Relaxed structures from a DFT study of AsH3 adsorbed on Si(111), with one CH3 on each top Si atom

They can include metastable forms and reference structures, such as a clean host or a free molecule. Learned potentials proposed many of the starting structures, and made any amorphous part.

A slab (AsC9H39Si54), relaxed in r2SCAN+rVV10 with the first 27 atoms held:
103
Lattice="11.531 0 0 -5.7655 9.9862 0 0 0 28" pbc="T T F"
H 1.919 1.111 5
H 5.762 1.111 5
H 9.606 1.111 5
H -0.003 4.44 5
H 3.841 4.44 5
H 7.684 4.44 5
H -1.925 7.769 5
H 1.919 7.769 5
H 5.762 7.769 5
Si 1.922 1.11 6.495
Si 5.766 1.11 6.495
Si 9.609 1.11 6.495
Si 0 4.438 6.495
Si 3.844 4.438 6.495
Si 7.687 4.438 6.495
Si -1.922 7.767 6.495
Si 1.922 7.767 6.495
Si 5.766 7.767 6.495
Si 0 0 7.28
Si 3.844 0 7.28
Si 7.687 0 7.28
Si -1.922 3.329 7.28
Si 1.922 3.329 7.28
Si 5.766 3.329 7.28
Si -3.844 6.657 7.28
Si 0 6.657 7.28
Si 3.844 6.657 7.28
Si -0.001 0 9.629
Si 3.843 0 9.628
Si 7.686 0.001 9.629
Si -1.923 3.329 9.629
Si 1.921 3.329 9.628
Si 5.765 3.329 9.629
Si -3.844 6.658 9.628
Si -0.001 6.658 9.628
Si 3.843 6.658 9.628
Si 0 2.219 10.414
Si 3.843 2.218 10.412
Si 7.687 2.219 10.415
Si -1.922 5.548 10.414
Si 1.921 5.548 10.412
Si 5.766 5.548 10.413
Si -3.844 8.877 10.415
Si 0 8.877 10.415
Si 3.843 8.877 10.414
Si -0.001 2.218 12.764
Si 3.843 2.217 12.762
Si 7.686 2.219 12.764
Si -1.923 5.547 12.764
Si 1.921 5.547 12.761
Si 5.767 5.548 12.762
Si -3.845 8.876 12.766
Si -0.001 8.876 12.765
Si 3.843 8.876 12.764
Si 3.845 4.438 13.545
Si 1.921 1.109 13.556
Si 5.765 1.109 13.555
Si 9.609 1.109 13.555
Si 0 4.437 13.553
Si 7.687 4.437 13.556
Si -1.922 7.766 13.556
Si 1.921 7.766 13.553
Si 5.765 7.766 13.556
C 1.922 1.115 15.462
C 5.764 1.113 15.461
C 9.61 1.11 15.461
C 0.001 4.439 15.459
C 3.832 4.438 15.45
C 7.685 4.44 15.462
C -1.92 7.768 15.462
C 1.925 7.762 15.46
C 5.765 7.766 15.462
H 2.33 2.051 15.849
H 2.812 4.322 15.82
H 0.41 5.373 15.849
H 4.232 5.373 15.848
H 2.538 6.946 15.845
H 2.528 0.296 15.856
H 6.37 0.295 15.854
H 10.217 0.291 15.852
H 0.91 1.003 15.854
H 4.751 0.997 15.852
H 8.598 0.995 15.853
H 6.169 2.048 15.85
H 10.017 2.045 15.851
H 0.607 3.621 15.852
H 4.431 3.619 15.852
H 8.289 3.62 15.854
H -1.011 4.327 15.853
H 6.672 4.327 15.852
H 8.094 5.374 15.851
H -1.314 6.949 15.853
H 6.371 6.946 15.852
H 0.914 7.638 15.853
H -2.932 7.654 15.854
H 4.753 7.651 15.853
H -1.512 8.703 15.851
H 2.326 8.698 15.852
H 6.172 8.7 15.852
H 1.887 5.642 18.118
H 1.99 3.477 18.271
As 2.716 4.647 18.909
H 1.731 4.682 20.064

A slab (AsC9H39Si54), relaxed in r2SCAN+rVV10 with the first 27 atoms held:
103
Lattice="11.531 0 0 -5.7655 9.9862 0 0 0 28" pbc="T T F"
H 1.919 1.111 5
H 5.762 1.111 5
H 9.606 1.111 5
H -0.003 4.44 5
H 3.841 4.44 5
H 7.684 4.44 5
H -1.925 7.769 5
H 1.919 7.769 5
H 5.762 7.769 5
Si 1.922 1.11 6.495
Si 5.766 1.11 6.495
Si 9.609 1.11 6.495
Si 0 4.438 6.495
Si 3.844 4.438 6.495
Si 7.687 4.438 6.495
Si -1.922 7.767 6.495
Si 1.922 7.767 6.495
Si 5.766 7.767 6.495
Si 0 0 7.28
Si 3.844 0 7.28
Si 7.687 0 7.28
Si -1.922 3.329 7.28
Si 1.922 3.329 7.28
Si 5.766 3.329 7.28
Si -3.844 6.657 7.28
Si 0 6.657 7.28
Si 3.844 6.657 7.28
Si -0.001 0 9.628
Si 3.843 0 9.629
Si 7.687 0 9.629
Si -1.923 3.329 9.628
Si 1.922 3.329 9.629
Si 5.765 3.329 9.629
Si -3.845 6.658 9.629
Si 0 6.658 9.629
Si 3.844 6.657 9.628
Si 0 2.219 10.412
Si 3.844 2.219 10.415
Si 7.687 2.219 10.414
Si -1.923 5.548 10.413
Si 1.923 5.548 10.413
Si 5.766 5.547 10.416
Si -3.844 8.877 10.415
Si 0 8.877 10.415
Si 3.844 8.876 10.414
Si -0.001 2.218 12.761
Si 3.843 2.218 12.765
Si 7.687 2.218 12.764
Si -1.923 5.548 12.762
Si 1.924 5.548 12.762
Si 5.765 5.546 12.766
Si -3.844 8.876 12.765
Si -0.001 8.875 12.765
Si 3.843 8.874 12.764
Si 0.001 4.439 13.545
Si 1.921 1.109 13.554
Si 5.766 1.108 13.555
Si 9.609 1.107 13.552
Si 3.844 4.437 13.556
Si 7.689 4.436 13.555
Si -1.922 7.766 13.556
Si 1.922 7.766 13.555
Si 5.766 7.766 13.556
C 1.915 1.111 15.461
C 5.766 1.11 15.461
C 9.611 1.112 15.458
C 0.001 4.435 15.451
C 3.844 4.437 15.463
C 7.696 4.434 15.462
C -1.921 7.766 15.462
C 1.924 7.766 15.461
C 5.766 7.767 15.462
H 0.9 0.99 15.845
H 10.017 2.048 15.844
H 0.612 3.616 15.834
H 8.302 3.612 15.848
H -1.013 4.311 15.836
H 0.402 5.369 15.848
H 2.523 0.296 15.856
H 6.372 0.29 15.852
H 10.219 0.296 15.853
H 4.754 0.996 15.852
H 8.599 0.998 15.852
H 2.313 2.049 15.853
H 6.175 2.044 15.851
H 4.45 3.617 15.853
H 2.832 4.324 15.855
H 6.685 4.321 15.858
H 4.252 5.371 15.853
H 8.108 5.367 15.853
H -1.315 6.947 15.853
H 2.529 6.946 15.852
H 6.373 6.947 15.852
H -2.934 7.651 15.852
H 0.911 7.651 15.853
H 4.754 7.652 15.853
H -1.515 8.701 15.852
H 2.331 8.7 15.851
H 6.173 8.701 15.852
H 0.027 2.181 18.092
H -1.789 3.363 18.232
As -0.433 3.371 18.913
H -0.937 2.463 20.02

A slab (AsC9H39Si54), relaxed in r2SCAN+rVV10 with the first 27 atoms held:
103
Lattice="11.531 0 0 -5.7655 9.9862 0 0 0 28" pbc="T T F"
H 1.919 1.111 5
H 5.762 1.111 5
H 9.606 1.111 5
H -0.003 4.44 5
H 3.841 4.44 5
H 7.684 4.44 5
H -1.925 7.769 5
H 1.919 7.769 5
H 5.762 7.769 5
Si 1.922 1.11 6.495
Si 5.766 1.11 6.495
Si 9.609 1.11 6.495
Si 0 4.438 6.495
Si 3.844 4.438 6.495
Si 7.687 4.438 6.495
Si -1.922 7.767 6.495
Si 1.922 7.767 6.495
Si 5.766 7.767 6.495
Si 0 0 7.28
Si 3.844 0 7.28
Si 7.687 0 7.28
Si -1.922 3.329 7.28
Si 1.922 3.329 7.28
Si 5.766 3.329 7.28
Si -3.844 6.657 7.28
Si 0 6.657 7.28
Si 3.844 6.657 7.28
Si -0.001 0 9.628
Si 3.844 0 9.628
Si 7.686 0.001 9.629
Si -1.923 3.329 9.629
Si 1.921 3.329 9.629
Si 5.766 3.329 9.629
Si -3.844 6.657 9.628
Si -0.001 6.658 9.629
Si 3.843 6.658 9.629
Si -0.001 2.22 10.413
Si 3.844 2.219 10.414
Si 7.687 2.219 10.416
Si -1.922 5.548 10.414
Si 1.922 5.548 10.414
Si 5.765 5.548 10.414
Si -3.844 8.876 10.412
Si 0 8.877 10.415
Si 3.843 8.877 10.414
Si -0.002 2.219 12.762
Si 3.844 2.219 12.763
Si 7.686 2.218 12.767
Si -1.923 5.547 12.764
Si 1.921 5.547 12.764
Si 5.765 5.546 12.764
Si -3.844 8.876 12.761
Si 0 8.877 12.764
Si 3.842 8.876 12.764
Si 1.921 1.11 13.548
Si 5.765 1.109 13.558
Si 9.61 1.109 13.556
Si 0 4.438 13.554
Si 3.843 4.437 13.555
Si 7.687 4.438 13.556
Si -1.921 7.767 13.552
Si 1.922 7.766 13.556
Si 5.765 7.766 13.552
C 1.924 1.104 15.453
C 5.766 1.107 15.464
C 9.615 1.109 15.463
C 0.001 4.438 15.461
C 3.844 4.437 15.461
C 7.687 4.441 15.463
C -1.928 7.766 15.458
C 1.923 7.768 15.462
C 5.77 7.77 15.458
H 2.541 0.289 15.836
H 0.914 0.975 15.846
H 6.381 6.955 15.849
H -2.943 7.64 15.84
H 6.176 8.707 15.843
H 6.376 0.29 15.853
H 10.221 0.289 15.852
H 4.756 0.989 15.859
H 8.604 0.997 15.857
H 2.323 2.039 15.851
H 6.172 2.043 15.854
H 10.025 2.043 15.851
H 0.606 3.619 15.851
H 4.448 3.616 15.852
H 8.293 3.621 15.855
H -1.012 4.324 15.852
H 2.831 4.323 15.852
H 6.675 4.327 15.854
H 0.409 5.373 15.85
H 4.252 5.37 15.852
H 8.095 5.375 15.852
H 2.527 6.947 15.853
H -1.319 6.951 15.853
H 0.911 7.656 15.854
H 4.76 7.654 15.855
H -1.534 8.703 15.855
H 2.333 8.701 15.851
H -4.079 7.849 18.329
H -4.959 9.83 18.465
As -3.618 9.211 18.814
H -4.078 8.909 20.228
